Relaxed point defects in GaO (Pbca)

Each is one defect in a periodic cell, named by the atoms that it adds and removes. Nearby atoms may have rearranged, and its site needn't be the most stable one. Unless it was free, the lattice is the bulk crystal's, which may come from another functional.

O in place of one Ga atom (Ga31O33, charge +3), loosely relaxed in r2SCAN:
64
Lattice="0 0 -10.0223 0 10.9361 0 8.3606 5.4681 -5.0111" pbc="T T T"
Ga 7.193 7.918 -12.82
Ga 5.995 4.933 -12.724
Ga 5.308 10.634 -12.686
Ga 7.422 13.17 -12.688
O 5.686 8.834 -12.031
O 6.788 11.552 -11.967
O 5.965 14.254 -11.962
O 6.791 6.27 -11.862
O 1.968 3.775 -10.94
O 3.415 6.296 -10.656
O 1.57 8.812 -10.559
O 2.428 11.725 -10.635
Ga 5.704 8.635 -10.255
Ga 5.333 13.983 -10.171
Ga 7.263 11.322 -10.149
Ga 3.022 2.524 -10.006
Ga 7.314 5.793 -10.041
Ga 1.148 10.565 -9.854
Ga 2.2 7.294 -9.759
O 5.926 4.69 -9.457
O 5.808 10.243 -9.448
O 6.655 12.899 -9.386
O 0.716 5.964 -9.298
O 6.612 7.422 -9.334
O 1.427 5.093 -8.29
O 2.442 2.203 -8.239
O 1.663 10.321 -8.07
O 2.7 7.644 -8.039
Ga 5.278 5.005 -7.728
Ga 1.046 3.236 -7.56
Ga 5.316 10.61 -7.619
Ga 7.209 13.292 -7.632
Ga 7.14 7.839 -7.535
Ga 3.038 11.477 -7.455
Ga 3.092 5.918 -7.366
Ga 1.258 8.648 -7.262
O 6.642 6.1 -6.987
O 5.717 8.894 -6.909
O 6.906 11.505 -6.903
O 5.768 14.287 -6.929
O 1.69 3.549 -5.84
O 2.509 11.706 -5.677
O 2.509 6.228 -5.633
O 1.708 8.924 -5.487
Ga 7.24 5.781 -5.264
Ga 5.237 8.528 -5.119
Ga 7.207 11.32 -5.086
Ga 5.255 13.991 -5.142
Ga 1.153 5.14 -4.959
Ga 2.956 2.437 -4.921
Ga 1.242 10.62 -4.81
Ga 2.981 7.771 -4.651
O 5.765 4.789 -4.468
O 6.66 7.423 -4.5
O 6.024 10.13 -4.352
O 6.74 12.993 -4.434
O 1.781 4.541 -3.312
O 2.34 1.897 -3.225
O 1.777 10.133 -3.063
O 2.254 7.203 -2.99
Ga 1.086 3.007 -2.375
Ga 1.083 8.547 -2.368
Ga 3.039 11.324 -2.343
Ga 2.448 5.508 -1.929

O in place of one Ga atom (Ga31O33, charge -1), loosely relaxed in r2SCAN:
64
Lattice="0 0 -10.0223 0 10.9361 0 8.3606 5.4681 -5.0111" pbc="T T T"
Ga 7.188 7.794 -12.751
Ga 5.309 5.065 -12.746
Ga 5.335 10.558 -12.71
Ga 7.319 13.262 -12.708
O 6.729 6.117 -12.023
O 5.852 8.889 -11.986
O 5.895 14.342 -12.012
O 6.636 11.671 -11.917
O 2.671 6.169 -10.564
O 1.647 8.895 -10.568
O 2.648 11.562 -10.565
O 1.47 3.239 -10.534
Ga 7.232 5.808 -10.23
Ga 5.312 8.587 -10.189
Ga 7.27 11.298 -10.188
Ga 5.319 13.99 -10.249
Ga 2.988 2.435 -9.949
Ga 3.062 7.807 -9.902
Ga 1.178 10.597 -9.885
O 5.864 4.723 -9.501
O 6.708 7.483 -9.524
O 5.922 10.222 -9.432
O 6.687 12.93 -9.415
O 0.36 5.885 -8.766
O 2.576 2.16 -8.09
O 1.322 4.959 -8.096
O 1.689 10.334 -8.073
O 2.644 7.628 -8.045
Ga 5.256 5.016 -7.748
Ga 7.222 7.802 -7.738
Ga 5.411 10.589 -7.657
Ga 7.273 13.275 -7.662
Ga 1.059 3.101 -7.471
Ga 2.958 5.871 -7.491
Ga 1.19 8.629 -7.375
Ga 3.102 11.402 -7.38
O 6.637 6.116 -7.016
O 5.814 8.862 -6.992
O 5.811 14.28 -6.987
O 6.956 11.51 -6.891
O 1.681 3.465 -5.696
O 2.537 6.171 -5.642
O 1.667 8.913 -5.566
O 2.553 11.642 -5.583
Ga 7.248 5.793 -5.252
Ga 5.319 8.529 -5.213
Ga 5.329 13.994 -5.177
Ga 7.331 11.258 -5.063
Ga 3.016 2.398 -4.854
Ga 1.175 5.106 -4.872
Ga 3.04 7.82 -4.858
Ga 1.15 10.587 -4.849
O 5.872 4.73 -4.506
O 6.674 7.437 -4.501
O 6.772 12.957 -4.478
O 5.972 10.159 -4.441
O 2.479 2.022 -3.091
O 1.69 4.731 -3.101
O 2.517 7.48 -3.089
O 1.651 10.239 -3.058
Ga 3.056 11.306 -2.365
Ga 1.099 3.112 -2.28
Ga 3.042 5.802 -2.268
Ga 1.165 8.55 -2.328

O in place of one Ga atom (Ga31O33, charge -3), loosely relaxed in r2SCAN:
64
Lattice="0 0 -10.0223 0 10.9361 0 8.3606 5.4681 -5.0111" pbc="T T T"
Ga 5.445 10.598 -12.776
Ga 7.268 7.758 -12.726
Ga 7.292 13.331 -12.717
Ga 5.024 5.112 -12.616
O 6.676 6.13 -11.983
O 5.914 8.911 -12.034
O 6.771 11.654 -11.991
O 5.868 14.332 -12.028
O 1.896 3.565 -10.786
O 2.541 11.61 -10.565
O 1.689 8.872 -10.477
Ga 5.354 14.025 -10.261
Ga 7.271 5.824 -10.226
Ga 5.372 8.625 -10.245
Ga 7.366 11.322 -10.217
O 3.197 6.076 -10.037
Ga 3.061 2.424 -9.918
Ga 1.105 10.552 -9.865
Ga 3.158 7.882 -9.768
O 6.724 7.504 -9.486
O 5.946 10.274 -9.501
O 6.763 12.989 -9.544
O 5.97 4.695 -9.437
O 2.525 2.122 -8.116
O 1.532 10.33 -8.018
O 2.679 7.713 -7.934
O 1.34 4.961 -7.771
Ga 5.202 5.106 -7.752
Ga 5.246 10.557 -7.777
Ga 7.185 7.797 -7.673
Ga 7.134 13.402 -7.745
Ga 2.919 5.849 -7.578
Ga 1.114 3.2 -7.385
Ga 2.993 11.346 -7.403
Ga 1.183 8.592 -7.27
O 6.621 6.138 -6.973
O 5.798 8.907 -6.974
O 6.479 11.733 -7.032
O 5.711 14.381 -6.97
O 2.68 6.141 -5.561
O 2.593 11.536 -5.566
O 1.627 3.304 -5.542
O 1.675 8.824 -5.461
Ga 7.352 11.469 -5.404
Ga 7.154 5.773 -5.192
Ga 5.29 14.053 -5.152
Ga 5.335 8.612 -5.145
Ga 1.28 5.078 -4.907
Ga 3.037 2.301 -4.825
Ga 1.181 10.504 -4.734
Ga 3.044 7.724 -4.613
O 6.74 7.496 -4.51
O 6.166 10.263 -4.503
O 6.78 13.033 -4.498
O 5.752 4.791 -4.442
O 2.458 1.846 -3.101
O 1.663 4.583 -3.144
O 1.708 10.075 -2.979
O 2.443 7.289 -2.875
Ga 1.124 2.983 -2.351
Ga 3.077 11.169 -2.321
Ga 1.05 8.26 -2.128
Ga 2.367 5.492 -1.581
O 0.647 6.269 -1.026

O in place of one Ga atom (Ga31O33, charge -5), loosely relaxed in r2SCAN:
64
Lattice="0 0 -10.0223 0 10.9361 0 8.3606 5.4681 -5.0111" pbc="T T T"
Ga 7.252 7.832 -12.785
Ga 5.396 10.619 -12.815
Ga 7.233 13.362 -12.795
Ga 5.201 5.137 -12.69
O 6.699 6.176 -12.003
O 5.912 8.961 -11.999
O 6.719 11.707 -11.995
O 5.864 14.399 -11.992
O 2.538 3.834 -11.013
O 1.602 9.024 -10.509
O 3.017 11.335 -10.473
O 2.755 6.369 -10.355
O 1.089 1.929 -10.311
Ga 7.207 5.895 -10.205
Ga 5.339 8.716 -10.211
Ga 7.336 11.398 -10.225
Ga 5.312 14 -10.198
Ga 2.978 2.353 -9.919
Ga 1.161 10.897 -9.94
Ga 3.077 8.05 -9.838
O 5.844 4.804 -9.495
O 6.704 7.581 -9.487
O 5.948 10.343 -9.465
O 6.872 13.1 -9.521
O 1.539 10.469 -8.057
O 2.652 2.215 -7.991
O 2.615 7.758 -7.989
O 1.38 4.957 -7.802
Ga 5.191 5.159 -7.756
Ga 7.228 7.915 -7.662
Ga 5.29 10.639 -7.712
Ga 7.198 13.368 -7.663
Ga 2.888 5.912 -7.526
Ga 1.128 3.206 -7.403
Ga 1.12 8.719 -7.393
Ga 3.033 11.405 -7.37
O 6.598 6.21 -7.01
O 5.724 8.912 -7.015
O 6.626 11.716 -7.018
O 5.745 14.42 -6.988
O 2.596 6.171 -5.582
O 1.554 3.349 -5.517
O 1.593 8.918 -5.549
O 2.542 11.607 -5.543
Ga 7.591 11.203 -5.275
Ga 7.145 5.776 -5.225
Ga 5.227 8.61 -5.195
Ga 5.248 14.022 -5.185
Ga 1.203 5.105 -4.86
Ga 2.963 2.37 -4.764
Ga 1.126 10.59 -4.789
Ga 2.978 7.808 -4.748
O 5.667 4.804 -4.491
O 6.548 7.456 -4.469
O 5.864 10.243 -4.542
O 6.667 13.016 -4.506
O 1.587 4.745 -3.092
O 2.394 1.916 -3.037
O 2.438 7.449 -2.991
O 1.68 10.216 -3.023
Ga 3.132 11.259 -2.323
Ga 1.13 8.543 -2.235
Ga 1.151 3.062 -1.991
Ga 2.915 5.517 -1.933

O in place of one Ga atom (Ga31O33, charge -2, atomic moments summing to 0.7 μB), loosely relaxed in r2SCAN:
64
Lattice="0 0 -10.0223 0 10.9361 0 8.3606 5.4681 -5.0111" pbc="T T T"
Ga 5.28 5.14 -12.665
Ga 7.297 7.809 -12.729
Ga 5.43 10.584 -12.727
Ga 7.269 13.331 -12.712
O 6.743 6.147 -11.981
O 5.915 8.9 -12.015
O 6.763 11.664 -11.965
O 5.844 14.369 -11.997
O 1.808 3.517 -10.729
O 1.753 8.881 -10.558
O 2.55 11.632 -10.566
O 3.423 6.078 -10.529
Ga 7.293 5.832 -10.194
Ga 5.378 8.616 -10.222
Ga 7.351 11.347 -10.186
Ga 5.333 14.05 -10.21
Ga 3.053 2.438 -9.882
Ga 3.18 7.792 -9.874
Ga 1.155 10.535 -9.874
O 6.755 7.512 -9.488
O 5.95 10.269 -9.492
O 6.756 13.016 -9.514
O 5.953 4.736 -9.444
O 2.526 2.102 -8.091
O 2.613 7.575 -8.071
O 1.574 10.289 -8.046
O 1.437 4.917 -7.837
Ga 5.246 10.543 -7.771
Ga 5.222 5.12 -7.747
Ga 7.189 7.8 -7.674
Ga 7.156 13.383 -7.704
Ga 1.131 3.204 -7.358
Ga 2.95 5.819 -7.422
Ga 3.01 11.33 -7.406
Ga 1.194 8.549 -7.344
O 6.647 6.133 -6.979
O 5.8 8.892 -6.966
O 6.493 11.715 -7.029
O 5.721 14.383 -6.976
O 2.588 11.565 -5.582
O 1.594 3.344 -5.496
O 2.675 6.115 -5.524
O 1.706 8.834 -5.544
Ga 7.209 11.449 -5.326
Ga 7.219 5.796 -5.215
Ga 5.248 14.077 -5.174
Ga 5.32 8.573 -5.143
Ga 3.021 2.329 -4.844
Ga 1.25 5.106 -4.818
Ga 1.2 10.505 -4.806
Ga 3.025 7.738 -4.627
O 5.802 4.8 -4.463
O 6.743 7.486 -4.492
O 6.07 10.232 -4.467
O 6.655 13.025 -4.449
O 2.517 1.887 -3.093
O 1.657 4.59 -3.055
O 2.31 7.286 -2.973
O 1.726 10.134 -3.034
Ga 1.128 2.914 -2.337
Ga 3.101 11.201 -2.315
Ga 1.079 8.441 -2.244
Ga 2.014 5.437 -1.428
O 0.555 6.252 -0.713

O in place of one Ga atom (Ga31O33, charge -4, atomic moments summing to 0.7 μB), loosely relaxed in r2SCAN:
64
Lattice="0 0 -10.0223 0 10.9361 0 8.3606 5.4681 -5.0111" pbc="T T T"
Ga 7.265 7.807 -12.761
Ga 5.408 10.606 -12.754
Ga 5.208 5.141 -12.657
Ga 7.256 13.386 -12.737
O 6.716 6.158 -11.981
O 5.925 8.949 -11.984
O 6.746 11.707 -11.994
O 5.856 14.386 -11.986
O 2.533 3.85 -11.026
O 1.601 9.054 -10.522
O 3.033 11.347 -10.481
O 2.516 6.41 -10.432
O 1.087 1.94 -10.314
Ga 7.226 5.875 -10.187
Ga 5.343 8.675 -10.204
Ga 7.346 11.374 -10.221
Ga 5.303 13.991 -10.186
Ga 2.972 2.367 -9.926
Ga 3.046 8.026 -9.866
Ga 1.171 10.911 -9.949
O 5.861 4.784 -9.485
O 6.706 7.557 -9.477
O 5.957 10.314 -9.465
O 6.853 13.062 -9.499
O 1.57 10.477 -8.07
O 2.657 2.23 -7.995
O 2.613 7.752 -8.008
O 1.327 4.958 -7.867
Ga 5.182 5.149 -7.758
Ga 7.244 7.894 -7.661
Ga 5.309 10.627 -7.727
Ga 7.234 13.4 -7.68
Ga 2.848 5.899 -7.55
Ga 1.122 3.207 -7.413
Ga 1.14 8.738 -7.406
Ga 3.046 11.43 -7.375
O 6.57 6.214 -6.988
O 5.767 8.937 -6.989
O 6.694 11.699 -6.994
O 5.767 14.407 -6.977
O 2.58 6.17 -5.603
O 1.595 8.921 -5.562
O 1.582 3.368 -5.537
O 2.563 11.605 -5.546
Ga 7.157 5.778 -5.217
Ga 5.251 8.586 -5.196
Ga 7.312 11.348 -5.231
Ga 5.241 14.054 -5.183
Ga 1.197 5.104 -4.859
Ga 2.96 2.366 -4.772
Ga 2.973 7.812 -4.778
Ga 1.141 10.594 -4.793
O 5.697 4.789 -4.457
O 5.941 10.236 -4.501
O 6.698 13.02 -4.491
O 6.556 7.451 -4.447
O 1.559 4.741 -3.09
O 2.412 1.91 -3.045
O 2.45 7.441 -3.024
O 1.703 10.205 -3.036
Ga 3.134 11.253 -2.326
Ga 1.163 8.541 -2.245
Ga 1.169 3.039 -2.009
Ga 2.894 5.53 -1.959
